Relaxed crystal structures

EuIr2As2 (P4/nmm), relaxed in r2SCAN:
{"group": "P4/nmm", "origin": 2, "cell": {"a": 4.289, "c": 9.963}, "sites": [["Eu", "2c", 0.25, 0.25, 0.258], ["Ir", "2a", 0.75, 0.25, 0], ["Ir", "2c", 0.25, 0.25, 0.6173], ["As", "2b", 0.75, 0.25, 0.5], ["As", "2c", 0.25, 0.25, 0.8622]]}

LaIrZnAs2 (P4/nmm), relaxed in r2SCAN:
{"group": "P4/nmm", "origin": 2, "cell": {"a": 4.474, "c": 9.853}, "sites": [["La", "2c", 0.25, 0.25, 0.2707], ["Zn", "2a", 0.75, 0.25, 0], ["Ir", "2c", 0.25, 0.25, 0.6087], ["As", "2b", 0.75, 0.25, 0.5], ["As", "2c", 0.25, 0.25, 0.8632]]}

LaIrZnSn2 (P4/nmm), relaxed in r2SCAN:
{"group": "P4/nmm", "origin": 2, "cell": {"a": 4.53, "c": 11.122}, "sites": [["La", "2c", 0.25, 0.25, 0.2605], ["Zn", "2a", 0.75, 0.25, 0], ["Ir", "2c", 0.25, 0.25, 0.6259], ["Sn", "2b", 0.75, 0.25, 0.5], ["Sn", "2c", 0.25, 0.25, 0.859]]}

LaIrZnGe2 (P4/nmm), relaxed in r2SCAN:
{"group": "P4/nmm", "origin": 2, "cell": {"a": 4.341, "c": 10.339}, "sites": [["La", "2c", 0.25, 0.25, 0.2612], ["Zn", "2a", 0.75, 0.25, 0], ["Ir", "2c", 0.25, 0.25, 0.6184], ["Ge", "2b", 0.75, 0.25, 0.5], ["Ge", "2c", 0.25, 0.25, 0.8548]]}

LaIrInGe2 (P4/nmm), relaxed in r2SCAN:
{"group": "P4/nmm", "origin": 2, "cell": {"a": 4.487, "c": 10.692}, "sites": [["La", "2c", 0.25, 0.25, 0.2807], ["In", "2a", 0.75, 0.25, 0], ["Ir", "2c", 0.25, 0.25, 0.6069], ["Ge", "2b", 0.75, 0.25, 0.5], ["Ge", "2c", 0.25, 0.25, 0.829]]}

LaIrZnSnGe (P4/nmm), relaxed in r2SCAN:
{"group": "P4/nmm", "origin": 2, "cell": {"a": 4.448, "c": 10.738}, "sites": [["La", "2c", 0.25, 0.25, 0.2775], ["Zn", "2a", 0.75, 0.25, 0], ["Ir", "2c", 0.25, 0.25, 0.6071], ["Ge", "2b", 0.75, 0.25, 0.5], ["Sn", "2c", 0.25, 0.25, 0.8505]]}

LaIrZnGeSb (P4/nmm), relaxed in r2SCAN:
{"group": "P4/nmm", "origin": 2, "cell": {"a": 4.478, "c": 10.704}, "sites": [["La", "2c", 0.25, 0.25, 0.2856], ["Zn", "2a", 0.75, 0.25, 0], ["Ir", "2c", 0.25, 0.25, 0.6075], ["Ge", "2b", 0.75, 0.25, 0.5], ["Sb", "2c", 0.25, 0.25, 0.8509]]}

LaIrZnSnSi (P4/nmm), relaxed in r2SCAN:
{"group": "P4/nmm", "origin": 2, "cell": {"a": 4.368, "c": 10.785}, "sites": [["La", "2c", 0.25, 0.25, 0.2797], ["Zn", "2a", 0.75, 0.25, 0], ["Ir", "2c", 0.25, 0.25, 0.6028], ["Si", "2b", 0.75, 0.25, 0.5], ["Sn", "2c", 0.25, 0.25, 0.848]]}

LaIrGaSnSi (P4/nmm), relaxed in r2SCAN:
{"group": "P4/nmm", "origin": 2, "cell": {"a": 4.449, "c": 10.699}, "sites": [["La", "2c", 0.25, 0.25, 0.2858], ["Ga", "2a", 0.75, 0.25, 0], ["Ir", "2c", 0.25, 0.25, 0.6004], ["Si", "2b", 0.75, 0.25, 0.5], ["Sn", "2c", 0.25, 0.25, 0.8444]]}

LaIrInSnGe (P4/nmm), relaxed in r2SCAN:
{"group": "P4/nmm", "origin": 2, "cell": {"a": 4.589, "c": 11.141}, "sites": [["La", "2c", 0.25, 0.25, 0.2984], ["In", "2a", 0.75, 0.25, 0], ["Ir", "2c", 0.25, 0.25, 0.5968], ["Ge", "2b", 0.75, 0.25, 0.5], ["Sn", "2c", 0.25, 0.25, 0.8275]]}
